Relaxed structures from a DFT study of Ba on Si's site in SiC (P63mc)

They can include metastable forms and reference structures, such as a clean host or a free molecule. Learned potentials proposed many of the starting structures, and made any amorphous part.

A periodic cell (BaC92Si91, atomic moments summing to 1.1 μB), relaxed in r2SCAN:
184
Lattice="1.5389 7.9964 10.0772 10.7724 7.9964 0 -9.2335 10.6619 0" pbc="T T T"
Si -1.599 2.774 0
Si 0.005 5.328 0.006
Si 6.16 5.333 -0.001
Si -3.093 5.372 0.007
Si 3.099 5.372 0.013
Si -4.624 8.006 0.001
Si -1.538 7.989 0.011
Si 1.525 7.995 0.012
Si 4.577 8.003 0.012
Si 7.577 7.99 -0.001
Si -3.037 10.645 0.014
Si 0.013 10.656 0.012
Si 3.075 10.658 0.012
Si 6.139 10.67 0.005
Si -4.601 13.333 0.003
Si -1.551 13.296 0.01
Si 1.546 13.317 0.002
Si 4.638 13.302 0.01
Ba 10.718 8.1 0.062
C 1.539 2.659 1.889
C 0 5.328 1.896
C 3.083 5.342 1.901
C -4.62 7.998 1.892
C -1.538 7.993 1.899
C 1.535 7.996 1.899
C 4.609 7.997 1.899
C 7.701 7.997 1.892
C -6.158 10.664 1.891
C -3.069 10.655 1.902
C 0.005 10.66 1.899
C 3.076 10.661 1.899
C 6.158 10.66 1.893
C 9.235 10.654 1.892
C -4.615 13.324 1.894
C -1.544 13.321 1.897
C 1.54 13.332 1.892
C 4.624 13.322 1.897
C 7.69 13.33 1.893
C -3.074 15.993 1.888
C 0.002 15.994 1.892
C 3.078 15.995 1.891
Si 1.545 4.447 2.525
Si -1.545 4.45 2.527
Si -3.083 7.109 2.522
Si 0.002 7.109 2.533
Si 3.07 7.114 2.541
Si 6.148 7.104 2.524
Si -4.61 9.773 2.527
Si -1.534 9.771 2.529
Si 1.539 9.769 2.534
Si 4.615 9.775 2.527
Si 7.689 9.774 2.534
Si -6.153 12.438 2.532
Si -3.077 12.433 2.529
Si 0.001 12.441 2.52
Si 3.078 12.443 2.521
Si 6.156 12.437 2.531
Si -4.613 15.102 2.52
Si -1.539 15.097 2.523
Si 1.541 15.106 2.53
Si 4.619 15.099 2.524
C 1.54 18.65 2.467
Si 10.779 9.844 2.633
Si -0.057 17.726 2.626
Si 3.144 17.73 2.621
C 1.542 4.448 4.417
C -0.001 7.109 4.427
C 3.07 7.114 4.434
C -4.613 9.775 4.423
C -1.538 9.774 4.416
C 1.538 9.773 4.428
C 4.616 9.776 4.415
C 7.694 9.771 4.428
C -6.157 12.439 4.431
C -3.078 12.436 4.422
C 6.152 12.435 4.424
C 9.22 12.439 4.413
C 0.001 12.451 4.408
C 3.076 12.45 4.408
C -4.608 15.102 4.408
C -1.54 15.101 4.419
C 1.538 15.111 4.428
C 4.615 15.102 4.419
C 7.681 15.102 4.409
C -3.077 17.766 4.409
C -0.036 17.75 4.5
C 3.111 17.753 4.498
C 1.539 20.476 4.502
Si -0.01 5.327 5.034
Si -1.555 7.991 5.02
Si 4.624 7.994 5.029
Si -3.074 10.662 5.044
Si -0.002 10.678 5.019
Si 3.077 10.677 5.028
Si -4.612 13.329 5.046
Si -1.54 13.328 5.04
Si 1.539 13.332 5.043
Si 4.615 13.328 5.044
Si 7.685 13.329 5.044
Si -6.143 15.991 5.033
Si -3.077 15.991 5.043
Si 6.149 15.993 5.042
Si 1.534 8 5.081
Si 6.149 10.66 5.052
Si 9.216 10.676 5.076
Si -0.008 15.974 5.076
Si 3.083 15.975 5.074
Si -1.559 18.66 5.075
Si 1.538 18.658 5.066
Si 4.637 18.664 5.075
Si 3.093 21.344 5.077
C -3.077 10.664 6.933
C -0.01 10.7 6.891
C 3.079 10.696 6.894
C 6.15 10.661 6.94
C -4.611 13.326 6.932
C -1.542 13.34 6.926
C 1.539 13.332 6.933
C 4.617 13.334 6.931
C 7.686 13.328 6.932
C 10.749 13.313 6.901
C -6.134 15.981 6.899
C -3.075 15.995 6.929
C 6.141 15.998 6.928
C 9.196 15.984 6.891
C -4.591 18.648 6.892
C -1.54 18.658 6.949
C 1.534 8.005 7.01
C 0 15.985 6.954
C 3.072 15.986 6.952
C 1.543 18.658 6.952
C 4.625 18.663 6.954
C -0.011 21.321 6.951
C 3.085 21.332 6.955
Si -0.073 8.928 7.471
Si 3.16 8.934 7.534
Si 1.54 11.552 7.542
Si 9.232 14.214 7.543
Si -4.619 16.887 7.548
Si -1.549 11.572 7.552
Si 4.618 11.561 7.568
Si 7.687 11.551 7.572
Si -3.08 14.224 7.561
Si 0 14.211 7.57
Si 3.079 14.212 7.571
Si 6.151 14.224 7.561
Si -7.693 16.801 7.551
Si -1.541 16.879 7.572
Si 1.536 16.88 7.577
Si 4.607 16.882 7.572
Si 7.673 16.883 7.553
Si -3.075 19.546 7.578
Si 0 19.541 7.577
Si 3.082 19.551 7.577
Si 6.162 19.551 7.572
Si 1.532 22.209 7.576
Si 4.629 22.214 7.577
C 3.483 9.109 9.289
C 10.297 17.149 9.268
C 3.082 24.484 9.318
C 1.544 11.534 9.446
C 9.246 14.22 9.445
C -4.62 16.892 9.448
C -1.586 11.618 9.452
C 4.665 11.632 9.463
C -3.084 14.233 9.457
C 0.006 14.211 9.463
C 3.078 14.217 9.464
C 6.168 14.241 9.457
C -1.534 16.868 9.465
C 1.533 16.877 9.468
C 4.591 16.88 9.464
C 7.617 16.892 9.453
C -2.982 19.545 9.471
C 0.019 19.524 9.467
C 3.085 19.537 9.466
C 6.155 19.534 9.463
C 1.505 22.145 9.466
C 4.663 22.15 9.467
C -1.53 22.217 9.462
Si 3.16 10.719 10.054
Si -4.531 18.685 10.053
Si 1.54 23.915 10.057
Si 4.628 23.925 10.054

A periodic cell (BaC92Si91, charge +2, atomic moments summing to 2.2 μB), relaxed in r2SCAN:
184
Lattice="1.5389 7.9964 10.0772 10.7724 7.9964 0 -9.2335 10.6619 0" pbc="T T T"
Si -1.593 2.772 0.015
Si 1.591 2.772 0.017
Si 0 5.339 0.011
Si 6.152 5.331 0.004
Si -3.092 5.365 0.01
Si 3.092 5.365 0.013
Si -4.614 7.998 0.007
Si -1.538 7.99 0.014
Si 1.526 7.994 0.014
Si 4.58 7.999 0.014
Si 7.578 7.989 0.014
Si -3.045 10.646 0.015
Si -6.039 10.658 0.019
Si 0.008 10.652 0.014
Si 3.073 10.654 0.014
Si 6.14 10.668 0.009
Si -4.599 13.339 0.01
Si -1.556 13.296 0.013
Si 1.541 13.302 0.009
Si 4.638 13.299 0.012
Si -0.064 15.893 0.016
Si 3.142 15.896 0.016
Ba 1.541 18.661 0.022
C 1.537 2.662 1.899
C -0.002 5.329 1.899
C 3.083 5.337 1.9
C -4.622 7.998 1.894
C -1.54 7.992 1.902
C 1.536 7.994 1.901
C 4.611 7.994 1.9
C 7.701 7.995 1.895
C -6.16 10.663 1.901
C -3.073 10.657 1.899
C 0.003 10.659 1.9
C 3.075 10.659 1.9
C 6.155 10.658 1.894
C 9.235 10.656 1.897
C -4.615 13.324 1.895
C -1.54 13.323 1.895
C 1.539 13.33 1.893
C 4.618 13.324 1.895
C 7.687 13.328 1.894
C -3.073 15.992 1.889
C 0.003 15.997 1.897
C 3.075 16 1.898
C 1.539 18.659 2.425
Si -1.548 4.454 2.528
Si 1.543 4.456 2.531
Si -3.082 7.106 2.524
Si 0.001 7.111 2.532
Si 3.071 7.112 2.537
Si 6.146 7.101 2.527
Si -4.604 9.769 2.537
Si -1.534 9.77 2.529
Si 1.538 9.768 2.534
Si 4.613 9.773 2.527
Si 7.686 9.775 2.536
Si -6.149 12.443 2.539
Si -3.075 12.434 2.531
Si 0.002 12.438 2.524
Si 3.077 12.438 2.523
Si 6.153 12.435 2.53
Si -4.612 15.102 2.522
Si -1.546 15.094 2.532
Si 1.54 15.098 2.537
Si 4.624 15.095 2.533
Si 10.772 9.848 2.632
Si -0.062 17.732 2.631
Si 3.142 17.734 2.634
C 1.542 4.445 4.418
C -0.001 7.107 4.432
C 3.074 7.11 4.435
C -4.613 9.774 4.426
C -1.539 9.771 4.417
C 1.539 9.77 4.434
C 4.617 9.773 4.416
C 7.694 9.768 4.426
C -6.155 12.437 4.431
C -3.075 12.434 4.421
C 0.003 12.448 4.411
C 3.076 12.448 4.411
C 6.151 12.434 4.421
C 9.219 12.437 4.414
C -4.606 15.099 4.408
C -1.537 15.101 4.421
C 1.539 15.11 4.429
C 4.614 15.102 4.421
C 7.681 15.1 4.411
C -3.074 17.764 4.412
C -0.027 17.752 4.496
C 3.107 17.755 4.499
C 1.538 20.47 4.498
Si -0.013 5.321 5.023
Si -1.557 7.99 5.021
Si 4.628 7.994 5.023
Si -3.073 10.661 5.045
Si -0.004 10.676 5.021
Si 3.08 10.677 5.021
Si 6.152 10.66 5.046
Si -4.608 13.325 5.044
Si -1.539 13.326 5.042
Si 1.539 13.33 5.045
Si 4.615 13.328 5.043
Si 7.683 13.327 5.043
Si -6.139 15.984 5.022
Si -3.074 15.989 5.043
Si 6.15 15.991 5.045
Si 1.536 7.996 5.063
Si 9.214 10.673 5.071
Si -0.005 15.974 5.077
Si 3.083 15.975 5.077
Si -1.556 18.66 5.071
Si 1.54 18.658 5.074
Si 4.638 18.663 5.079
Si 3.093 21.338 5.071
C -3.075 10.66 6.934
C -0.005 10.693 6.898
C 3.084 10.694 6.898
C 6.154 10.662 6.936
C -4.608 13.32 6.931
C -1.541 13.335 6.929
C 1.54 13.328 6.935
C 4.619 13.335 6.93
C 7.69 13.326 6.933
C 10.748 13.305 6.899
C -6.131 15.973 6.899
C -3.077 15.994 6.931
C 6.145 15.995 6.93
C 9.204 15.982 6.897
C -4.588 18.651 6.899
C -1.537 18.654 6.947
C -0.013 21.318 6.947
C 1.538 7.998 7.03
C -0.001 15.983 6.954
C 3.073 15.984 6.954
C 1.542 18.656 6.954
C 4.625 18.66 6.955
C 3.085 21.325 6.95
Si -0.078 8.93 7.479
Si 3.154 8.931 7.482
Si 1.539 11.555 7.545
Si 9.228 14.213 7.541
Si -7.694 16.793 7.479
Si -4.613 16.882 7.543
Si -1.549 11.568 7.553
Si 4.627 11.569 7.554
Si 7.689 11.552 7.569
Si -3.078 14.219 7.56
Si 0 14.209 7.571
Si 3.079 14.212 7.572
Si 6.154 14.223 7.56
Si -1.539 16.876 7.571
Si 1.536 16.877 7.578
Si 4.609 16.879 7.572
Si 7.674 16.882 7.553
Si -3.061 19.549 7.561
Si 0.001 19.539 7.574
Si 3.082 19.544 7.576
Si 6.163 19.545 7.571
Si 1.529 22.193 7.558
Si 4.633 22.196 7.559
C 3.5 9.131 9.301
C 10.351 17.125 9.298
C 3.077 24.391 9.299
C 9.247 14.222 9.447
C -4.63 16.893 9.45
C 1.539 11.538 9.452
C -1.581 11.605 9.453
C 4.657 11.606 9.455
C -3.088 14.229 9.456
C 0 14.212 9.464
C 3.078 14.213 9.466
C 6.165 14.231 9.457
C -1.538 16.873 9.465
C 1.532 16.876 9.469
C 4.595 16.878 9.465
C 7.629 16.89 9.453
C 0.011 19.529 9.465
C 3.08 19.534 9.466
C 6.152 19.534 9.463
C -3.01 19.557 9.459
C 1.516 22.148 9.454
C -1.531 22.217 9.462
C 4.644 22.152 9.455

A periodic cell (BaC92Si91, charge -1, atomic moments summing to 0.6 μB), relaxed in r2SCAN:
184
Lattice="1.5389 7.9964 10.0772 10.7724 7.9964 0 -9.2335 10.6619 0" pbc="T T T"
Si 0.003 5.323 0.003
Si -3.094 5.372 0.006
Si 3.102 5.372 0.01
Si -4.633 8.011 -0.001
Si -1.54 7.993 0.009
Si 1.524 7.995 0.008
Si 4.582 8.007 0.009
Si -3.039 10.648 0.012
Si 0.014 10.657 0.01
Si 3.083 10.659 0.009
Si 6.162 10.66 0
Si -4.607 13.336 0.003
Si -1.558 13.291 0.008
Si 1.544 13.318 -0.001
Si 4.644 13.296 0.009
Ba 1.559 18.67 0.144
C 1.539 2.655 1.886
C 0.001 5.327 1.894
C 3.084 5.34 1.898
C -4.622 8.002 1.892
C -1.539 7.995 1.896
C 1.537 7.996 1.894
C 4.612 7.997 1.897
C 7.709 7.997 1.882
C -6.165 10.667 1.891
C -3.07 10.657 1.9
C 0.006 10.662 1.897
C 3.082 10.663 1.895
C 6.166 10.659 1.893
C 9.239 10.652 1.884
C -4.617 13.325 1.895
C -1.544 13.321 1.895
C 1.542 13.334 1.889
C 4.628 13.324 1.896
C 7.692 13.335 1.893
C -3.071 15.995 1.885
C 0.007 16 1.886
C 3.074 16.003 1.889
Si -1.545 4.443 2.516
Si 1.546 4.444 2.519
Si -3.083 7.111 2.522
Si 0.003 7.108 2.528
Si 3.074 7.113 2.535
Si 6.158 7.11 2.513
Si -4.612 9.777 2.525
Si -1.534 9.772 2.529
Si 1.543 9.77 2.529
Si 4.623 9.776 2.523
Si 7.701 9.77 2.53
Si -6.156 12.44 2.534
Si -3.078 12.435 2.529
Si 0.003 12.443 2.518
Si 3.081 12.445 2.518
Si 6.161 12.435 2.529
Si -4.61 15.104 2.517
Si -1.536 15.1 2.518
Si 1.541 15.109 2.529
Si 4.617 15.101 2.522
C 1.537 18.657 2.527
Si 10.774 9.85 2.636
Si -0.062 17.733 2.632
Si 3.144 17.734 2.638
C 1.546 4.445 4.412
C 0.002 7.108 4.419
C 3.076 7.113 4.423
C -4.609 9.777 4.423
C -1.533 9.773 4.415
C 1.543 9.771 4.418
C 4.62 9.776 4.411
C 7.698 9.769 4.43
C -6.156 12.439 4.435
C -3.075 12.435 4.422
C 6.155 12.434 4.422
C 9.219 12.438 4.407
C 0.003 12.45 4.405
C 3.079 12.451 4.404
C -4.604 15.1 4.406
C -1.536 15.1 4.415
C 1.541 15.114 4.428
C 4.618 15.102 4.418
C 7.683 15.104 4.408
C -3.073 17.768 4.402
C -0.037 17.747 4.509
C 3.124 17.749 4.511
C 1.542 20.486 4.51
Si -0.01 5.325 5.026
Si -1.548 7.989 5.027
Si 4.626 7.992 5.026
Si -3.066 10.66 5.048
Si 0.006 10.675 5.026
Si 3.079 10.677 5.025
Si -4.609 13.328 5.048
Si -1.536 13.327 5.042
Si 1.541 13.332 5.042
Si 4.618 13.327 5.043
Si 7.688 13.33 5.043
Si -6.139 15.992 5.027
Si -3.072 15.993 5.038
Si 6.154 15.995 5.045
Si 1.539 7.997 5.081
Si 6.153 10.659 5.051
Si 9.217 10.679 5.079
Si -0.007 15.974 5.079
Si 3.088 15.975 5.08
Si -1.559 18.659 5.078
Si 1.543 18.661 5.057
Si 4.644 18.665 5.084
Si 3.094 21.346 5.084
C -3.069 10.661 6.936
C 0.001 10.692 6.888
C 3.08 10.696 6.885
C 6.152 10.661 6.941
C -4.606 13.323 6.934
C -1.537 13.334 6.928
C 1.541 13.334 6.931
C 4.619 13.336 6.929
C 7.688 13.326 6.931
C 10.748 13.309 6.889
C -6.127 15.976 6.891
C -3.071 15.994 6.925
C 6.149 15.999 6.929
C 9.208 15.978 6.889
C -4.588 18.647 6.887
C 1.546 18.659 6.947
C 1.54 7.996 6.984
C 0.002 15.985 6.956
C 3.077 15.987 6.956
C -1.54 18.66 6.952
C 4.631 18.665 6.96
C -0.012 21.322 6.954
C 3.09 21.331 6.962
Si -0.065 8.923 7.53
Si 3.149 8.928 7.528
Si 1.541 11.548 7.541
Si 9.237 14.216 7.542
Si -7.693 16.803 7.532
Si -4.618 16.887 7.54
Si -1.533 11.557 7.564
Si 4.615 11.558 7.568
Si 7.688 11.552 7.575
Si -3.073 14.222 7.561
Si 0.002 14.21 7.573
Si 3.08 14.212 7.573
Si 6.156 14.225 7.562
Si -1.54 16.881 7.571
Si 1.539 16.882 7.576
Si 4.615 16.882 7.574
Si 7.694 16.879 7.567
Si -3.08 19.547 7.579
Si 0.003 19.541 7.576
Si 3.085 19.549 7.579
Si 6.173 19.548 7.578
Si 1.535 22.212 7.576
Si 4.633 22.214 7.578
C 3.48 9.121 9.268
C 10.392 17.103 9.279
C 3.078 24.437 9.283
C 1.542 11.543 9.441
C 9.246 14.22 9.441
C -4.628 16.898 9.441
C -1.576 11.632 9.459
C 4.662 11.635 9.464
C -3.086 14.24 9.456
C 0.005 14.217 9.465
C 3.079 14.218 9.466
C 6.169 14.243 9.457
C -1.54 16.871 9.464
C 1.531 16.88 9.467
C 4.588 16.881 9.464
C 7.615 16.883 9.461
C -2.984 19.547 9.472
C 0.019 19.52 9.466
C 3.089 19.537 9.468
C 6.169 19.528 9.467
C 1.498 22.134 9.466
C 4.668 22.14 9.469
C -1.535 22.218 9.465
Si -0.061 10.709 10.039
Si 3.148 10.716 10.038
Si 9.168 16.022 10.038
Si -4.54 18.698 10.042
Si 1.533 23.911 10.042
Si 4.626 23.915 10.043
Si 7.705 13.338 10.073

A periodic cell (BaC92Si91, charge +1, atomic moments summing to 1.7 μB), relaxed in r2SCAN:
184
Lattice="1.5389 7.9964 10.0772 10.7724 7.9964 0 -9.2335 10.6619 0" pbc="T T T"
Si 1.582 2.775 0.005
Si -0.007 5.335 0.007
Si 6.152 5.339 0
Si -3.097 5.367 0.007
Si 3.09 5.369 0.009
Si -4.621 8 0.005
Si -1.541 7.993 0.011
Si 1.521 7.996 0.009
Si 4.576 8.004 0.01
Ba -9.163 10.622 0.03
Si -3.041 10.646 0.013
Si -6.038 10.665 0.011
Si 0.008 10.653 0.013
Si 3.075 10.654 0.01
Si 6.151 10.662 0.002
Si -4.601 13.34 0.007
Si -1.561 13.293 0.01
Si 1.54 13.303 0.005
Si 4.642 13.293 0.01
Si -0.072 15.897 0.007
Si 3.138 15.889 0.011
C 1.534 2.658 1.892
C -0.004 5.33 1.897
C 3.079 5.335 1.897
C -4.624 8 1.893
C -1.542 7.995 1.899
C 1.534 7.995 1.897
C 4.607 7.995 1.898
C 7.697 7.998 1.886
C -6.162 10.663 1.898
C -3.075 10.658 1.898
C 0.001 10.66 1.899
C 3.076 10.66 1.897
C 6.158 10.66 1.893
C 9.23 10.657 1.888
C -4.618 13.324 1.893
C -1.543 13.322 1.894
C 1.538 13.33 1.889
C 4.62 13.324 1.894
C 7.686 13.334 1.893
C -3.077 15.993 1.886
C 0.001 15.998 1.893
C 3.073 15.998 1.896
C 1.535 18.66 2.438
Si -1.551 4.448 2.518
Si 1.539 4.452 2.526
Si -3.083 7.108 2.526
Si -0.001 7.111 2.53
Si 3.069 7.113 2.532
Si 6.149 7.107 2.516
Si -4.606 9.77 2.536
Si -1.536 9.771 2.531
Si 1.538 9.768 2.53
Si 4.617 9.774 2.521
Si 7.69 9.773 2.531
Si -6.152 12.442 2.537
Si -3.078 12.433 2.531
Si 0 12.438 2.523
Si 3.077 12.439 2.52
Si 6.156 12.435 2.527
Si -4.614 15.103 2.518
Si -1.549 15.096 2.528
Si 1.537 15.098 2.534
Si 4.623 15.095 2.532
Si 10.762 9.848 2.623
Si -0.07 17.739 2.623
Si 3.137 17.735 2.634
C 1.541 4.441 4.415
C -0.001 7.106 4.428
C 3.074 7.108 4.428
C -4.613 9.774 4.426
C -1.537 9.771 4.419
C 1.539 9.769 4.428
C 4.618 9.774 4.412
C 7.694 9.768 4.427
C -6.158 12.436 4.43
C -3.077 12.434 4.421
C 0 12.447 4.409
C 3.075 12.45 4.407
C 6.151 12.435 4.42
C 9.217 12.435 4.409
C -4.606 15.096 4.406
C -1.539 15.1 4.418
C 1.538 15.111 4.426
C 4.614 15.102 4.421
C 7.682 15.103 4.412
C -3.074 17.765 4.406
C -0.028 17.752 4.493
C 3.11 17.752 4.501
C 1.537 20.47 4.495
Si -0.015 5.32 5.018
Si -1.553 7.991 5.031
Si 4.628 7.993 5.017
Si -3.071 10.658 5.05
Si -0.001 10.673 5.03
Si 3.079 10.677 5.017
Si 6.152 10.661 5.043
Si -4.61 13.323 5.044
Si -1.539 13.325 5.043
Si 1.537 13.329 5.042
Si 4.615 13.327 5.041
Si 7.684 13.329 5.041
Si -6.141 15.984 5.018
Si -3.075 15.99 5.038
Si 6.152 15.992 5.048
Si 1.536 7.995 5.066
Si 9.213 10.673 5.07
Si -0.008 15.975 5.074
Si 3.082 15.974 5.077
Si -1.556 18.659 5.069
Si 1.539 18.657 5.068
Si 4.638 18.66 5.08
Si 3.09 21.336 5.073
C -3.072 10.658 6.938
C -0.001 10.689 6.898
C 3.084 10.695 6.891
C 6.154 10.663 6.935
C -4.607 13.318 6.93
C -1.541 13.335 6.929
C 1.538 13.332 6.931
C 4.617 13.337 6.928
C 7.688 13.325 6.931
C 10.747 13.301 6.891
C -6.129 15.967 6.893
C -3.075 15.993 6.927
C 6.145 15.995 6.931
C 9.207 15.978 6.899
C -4.584 18.649 6.893
C -1.536 18.655 6.945
C -0.013 21.318 6.947
C 1.542 7.991 7.019
C -0.001 15.986 6.95
C 3.072 15.986 6.953
C 1.542 18.656 6.95
C 4.625 18.66 6.955
C 3.085 21.323 6.953
Si -0.088 8.934 7.546
Si 3.151 8.929 7.472
Si 1.535 11.553 7.544
Si 9.229 14.216 7.543
Si -7.695 16.793 7.473
Si -4.613 16.881 7.539
Si -1.542 11.562 7.566
Si 4.624 11.569 7.551
Si 7.689 11.553 7.569
Si -3.076 14.218 7.56
Si -0.002 14.212 7.57
Si 3.075 14.213 7.571
Si 6.153 14.224 7.56
Si -1.539 16.877 7.569
Si 1.535 16.878 7.577
Si 4.611 16.878 7.574
Si 7.683 16.878 7.567
Si -3.061 19.549 7.56
Si 0.002 19.54 7.573
Si 3.082 19.541 7.577
Si 6.166 19.541 7.574
Si 1.529 22.196 7.56
Si 4.634 22.194 7.561
C 3.521 9.145 9.284
C 10.414 17.087 9.314
C 3.075 24.365 9.287
C 1.532 11.544 9.447
C 9.24 14.223 9.445
C -4.634 16.896 9.446
C -1.581 11.626 9.46
C 4.656 11.61 9.452
C -3.092 14.237 9.455
C -0.003 14.218 9.463
C 3.073 14.216 9.464
C 6.16 14.233 9.456
C -1.544 16.874 9.462
C 1.527 16.878 9.467
C 4.585 16.878 9.464
C 7.613 16.881 9.462
C 0.012 19.527 9.464
C 3.081 19.534 9.466
C 6.157 19.531 9.464
C -3.001 19.555 9.457
C 1.51 22.145 9.456
C 4.649 22.142 9.457
C -1.534 22.218 9.461
Si -0.071 10.713 10.055
Si 9.156 16.027 10.054

A periodic cell (BaC48Si47, charge +1, net moment 3 μB), relaxed in HSE06:
96
Lattice="0 0 10.0772 9.2335 5.3309 0 0 10.6619 0" pbc="T T T"
Si 1.573 2.767 0.001
Si 3.071 5.335 0.003
Si 1.597 7.892 0.001
Ba 0.075 10.598 0.013
Si 3.185 10.661 0.003
Si 6.147 10.666 0.004
C 1.527 2.665 1.885
C 4.609 2.668 1.875
C 3.07 5.332 1.884
C 6.15 5.334 1.882
C 1.53 8.002 1.887
C 4.613 7.997 1.876
C 7.687 7.998 1.882
C 3.067 10.662 1.887
C 6.149 10.665 1.884
C 9.227 10.665 1.876
C 7.691 13.334 1.885
C 9.222 5.337 2.411
Si 3.074 1.782 2.516
Si 4.604 4.441 2.51
Si 1.532 4.457 2.516
Si 3.083 7.104 2.514
Si 6.149 7.109 2.519
Si 4.622 9.767 2.515
Si 7.687 9.781 2.511
Si 6.136 12.434 2.515
Si 9.225 12.434 2.52
Si 7.62 4.415 2.61
Si 9.217 7.183 2.609
Si 1.589 9.742 2.616
C 3.071 1.775 4.404
C 4.605 4.435 4.396
C 1.535 4.456 4.397
C 3.087 7.102 4.397
C 6.155 7.106 4.411
C 4.624 9.764 4.397
C 7.692 9.784 4.396
C 6.14 12.432 4.397
C 9.23 12.441 4.408
C 7.661 4.425 4.485
C 9.229 7.138 4.487
C 1.564 9.755 4.487
Si 1.55 2.695 5.032
Si 4.611 2.665 5.028
Si 3.079 5.33 5.024
Si 6.122 5.331 5.045
Si 1.556 7.966 5.034
Si 4.62 7.992 5.033
Si 7.675 8.023 5.045
Si 3.109 10.659 5.032
Si 6.154 10.658 5.025
Si 9.229 10.663 5.029
Si 7.672 13.299 5.033
Si 9.227 5.329 5.071
C 1.548 2.697 6.895
C 4.615 2.664 6.917
C 3.08 5.327 6.907
C 6.125 5.323 6.905
C 1.565 7.963 6.899
C 4.617 7.993 6.922
C 7.685 8.026 6.904
C 3.11 10.654 6.897
C 6.149 10.659 6.908
C 9.231 10.659 6.918
C 7.667 13.296 6.897
C 0.002 10.656 7.016
Si 1.606 0.928 7.468
Si 3.089 3.565 7.545
Si 6.152 3.557 7.537
Si 1.546 6.193 7.543
Si 7.609 6.27 7.547
Si 0 8.794 7.464
Si 3.082 8.882 7.535
Si 9.228 8.883 7.54
Si 7.685 11.527 7.541
Si 4.632 11.556 7.546
Si 4.606 6.22 7.558
Si 6.146 8.893 7.559
C 1.964 1.143 9.283
C 7.353 6.426 9.318
C 0 8.357 9.274
C 3.115 3.598 9.442
C 6.169 3.573 9.436
C 1.542 6.152 9.44
C 3.055 8.896 9.437
C 9.221 8.868 9.438
C 7.676 11.493 9.439
C 4.668 11.581 9.444
C 4.541 6.231 9.45
C 6.104 8.95 9.451
Si 6.084 5.373 10.05
Si 7.622 8.041 10.05
Si 4.623 2.684 10.067
Si 4.607 8.001 10.064
Si 9.22 10.64 10.068
Si 7.622 13.236 10.076

A periodic cell (BaC48Si47), relaxed in HSE06:
96
Lattice="0 0 10.0772 9.2335 5.3309 0 0 10.6619 0" pbc="T T T"
Si 3.079 5.329 0.001
Si 6.166 10.668 0.001
Ba 9.143 5.421 0.061
C 1.542 2.656 1.879
C 0.005 5.328 1.876
C 3.083 5.328 1.883
C 6.164 5.326 1.883
C 1.544 7.997 1.879
C 4.619 7.994 1.875
C 7.702 7.988 1.883
C 3.077 10.658 1.878
C 6.161 10.657 1.883
C 4.622 13.322 1.877
C 7.7 13.327 1.88
Si 1.543 4.445 2.51
Si 4.606 4.43 2.514
Si 0.005 7.106 2.514
Si 3.083 7.099 2.511
Si 6.151 7.107 2.515
Si 4.626 9.768 2.509
Si 7.698 9.784 2.514
C 0.004 10.652 2.455
Si 3.081 12.433 2.516
Si 6.154 12.431 2.511
Si 0.01 1.843 2.621
Si 1.606 9.731 2.61
Si 7.638 15.057 2.619
C 4.605 4.432 4.397
C 1.539 4.452 4.396
C 0.001 7.11 4.409
C 3.088 7.103 4.397
C 6.159 7.105 4.405
C 4.627 9.766 4.395
C 7.697 9.787 4.397
C 3.075 12.435 4.41
C 6.147 12.434 4.398
C 0 1.813 4.49
C 7.661 4.423 4.492
C 1.566 9.757 4.49
Si 1.555 2.693 5.048
Si 0.004 5.335 5.034
Si 3.076 5.331 5.026
Si 6.121 5.325 5.037
Si 1.556 7.972 5.047
Si 4.618 7.996 5.03
Si 7.682 8.028 5.036
Si 3.109 10.657 5.046
Si 6.156 10.664 5.026
Si 4.615 13.322 5.036
Si 7.68 13.301 5.05
Si 9.232 5.331 5.083
C 1.547 2.698 6.903
C 4.613 2.663 6.924
C 0 5.331 6.921
C 3.074 5.329 6.908
C 6.112 5.323 6.897
C 1.561 7.974 6.904
C 4.617 7.997 6.918
C 7.678 8.036 6.896
C 3.11 10.65 6.9
C 6.155 10.665 6.908
C 7.672 13.304 6.909
C 9.226 5.335 7.008
Si 0.003 3.553 7.539
Si 4.593 6.225 7.548
Si 7.624 6.26 7.46
Si 0.003 8.803 7.54
Si 3.075 8.886 7.544
Si 6.141 8.904 7.547
Si 1.618 11.593 7.537
Si 6.156 14.212 7.542
Si 3.087 3.56 7.562
Si 1.542 6.209 7.559
Si 7.694 11.538 7.559
Si 4.625 11.552 7.563
C 7.218 6.494 9.26
C 0.015 8.493 9.311
C 1.918 11.754 9.288
C 0.009 3.528 9.438
C 4.552 6.246 9.443
C 3.069 8.892 9.439
C 6.107 8.933 9.443
C 6.185 14.224 9.442
C 3.139 3.607 9.454
C 1.569 6.151 9.451
C 7.687 11.478 9.451
C 4.698 11.562 9.454
Si 1.621 2.701 10.039
Si 1.553 7.926 10.042
Si 3.151 10.69 10.037
Si 7.705 13.249 10.044
Si 0.011 5.316 10.062
Si 6.037 5.322 10.07
Si 4.597 8.009 10.063
Si 7.642 8.106 10.07
Si 4.636 13.327 10.063
